Relaxed crystal structures

Fe2N (P-1), relaxed in r2SCAN:
{"group": "P-1", "cell": {"a": 4.421, "b": 4.931, "c": 5.632, "alpha": 87.57, "beta": 89.12, "gamma": 89.85}, "sites": [["Fe", "2i", 0.2328, 0.0753, 0.1154], ["Fe", "2i", 0.239, 0.6119, 0.8837], ["Fe", "2i", 0.2585, 0.5782, 0.3836], ["Fe", "2i", 0.2645, 0.073, 0.6258], ["N", "2i", 0.0036, 0.2587, 0.3777], ["N", "2i", 0.4965, 0.7352, 0.1419]]}

Co2N (Pbcn), relaxed in r2SCAN:
{"group": "Pbcn", "cell": {"a": 4.224, "b": 5.347, "c": 4.86}, "sites": [["Co", "8d", 0.2551, 0.1173, 0.0816], ["N", "4c", 0, 0.3589, 0.25]]}

Co2H (Pbcn), relaxed in r2SCAN:
{"group": "Pbcn", "cell": {"a": 4.069, "b": 5.13, "c": 4.442}, "sites": [["Co", "8d", 0.2456, 0.1245, 0.0828], ["H", "4c", 0, 0.3725, 0.25]]}

Ni2H (Pbcn), relaxed in r2SCAN:
{"group": "Pbcn", "cell": {"a": 4.185, "b": 5.069, "c": 4.352}, "sites": [["Ni", "8d", 0.2468, 0.1239, 0.0806], ["H", "4c", 0, 0.3708, 0.25]]}

CoSe2 (Pbcn), relaxed in r2SCAN:
{"group": "Pbcn", "cell": {"a": 4.832, "b": 6.837, "c": 6.304}, "sites": [["Co", "4c", 0, 0.1398, 0.25], ["Se", "8d", 0.2204, 0.4011, 0.4385]]}

CoTe2 (Pbcn), relaxed in r2SCAN:
{"group": "Pbcn", "cell": {"a": 5.305, "b": 7.432, "c": 6.78}, "sites": [["Co", "4c", 0, 0.1371, 0.25], ["Te", "8d", 0.2289, 0.3956, 0.4342]]}

CuS2 (Pbcn), relaxed in r2SCAN:
{"group": "Pbcn", "cell": {"a": 4.612, "b": 6.715, "c": 6.439}, "sites": [["Cu", "4c", 0, 0.1384, 0.25], ["S", "8d", 0.1796, 0.418, 0.4638]]}

MoO2 (Pbcn), relaxed in r2SCAN:
{"group": "Pbcn", "cell": {"a": 4.824, "b": 5.668, "c": 4.731}, "sites": [["Mo", "4c", 0, 0.1052, 0.25], ["O", "8d", 0.2523, 0.3561, 0.4017]]}

WO2 (Pbcn), relaxed in r2SCAN:
{"group": "Pbcn", "cell": {"a": 4.893, "b": 5.679, "c": 4.702}, "sites": [["W", "4c", 0, 0.1061, 0.25], ["O", "8d", 0.2508, 0.3544, 0.3995]]}

Cr2N (Pbcn), relaxed in r2SCAN:
{"group": "Pbcn", "cell": {"a": 4.529, "b": 5.608, "c": 4.928}, "sites": [["Cr", "8d", 0.2396, 0.1234, 0.0763], ["N", "4c", 0, 0.3738, 0.25]]}
